Relaxed structures from a DFT study of gaseous MoCpH(CO); name: carbonyl(cyclopentadienyl)hydridomolybdenum

They can include metastable forms and fragments. An ion may have rearranged or come apart. Learned potentials proposed many of the starting structures.

The neutral form of MoCpH(CO) (6 C, 6 H, 1 Mo and 1 O atoms, singlet), relaxed in ωB97X-D3(BJ):
14
pbc="F F F"
Mo -1.012 0.665 -0.202
C 0.644 0.084 1.145
C 1.184 1.141 0.336
C 1.23 0.717 -1.014
C 0.687 -0.594 -1.072
C 0.332 -1.002 0.257
H 0.576 0.063 2.231
H 1.513 2.116 0.701
H 1.588 1.302 -1.861
H 0.592 -1.203 -1.97
H -0.036 -1.985 0.549
H -1.682 -0.375 -1.342
C -2.439 -0.155 0.797
O -3.177 -0.774 1.444

The cation of MoCpH(CO) (6 C, 6 H, 1 Mo and 1 O atoms, charge +1, doublet), relaxed in ωB97X-D3(BJ):
14
pbc="F F F"
Mo -0.936 0.68 -0.465
C 0.407 0.277 1.212
C 1.105 1.223 0.381
C 1.376 0.61 -0.863
C 0.83 -0.704 -0.846
C 0.247 -0.926 0.446
H 0.123 0.42 2.256
H 1.376 2.242 0.662
H 1.865 1.084 -1.717
H 0.895 -1.436 -1.649
H -0.19 -1.863 0.792
H -1.241 -0.509 -1.57
C -2.538 -0.233 0.422
O -3.32 -0.866 0.94

The anion of MoCpH(CO) (6 C, 6 H, 1 Mo and 1 O atoms, charge -1, doublet), relaxed in ωB97X-D3(BJ):
14
pbc="F F F"
Mo -1.093 0.247 -0.415
C 0.604 0.177 1.154
C 0.956 1.178 0.195
C 1.201 0.556 -1.065
C 0.918 -0.832 -0.897
C 0.582 -1.083 0.47
H 0.421 0.335 2.217
H 1.043 2.246 0.401
H 1.495 1.053 -1.989
H 0.971 -1.589 -1.682
H 0.377 -2.055 0.919
H -2.035 1.042 -1.772
C -2.399 -0.399 0.791
O -3.042 -0.878 1.671
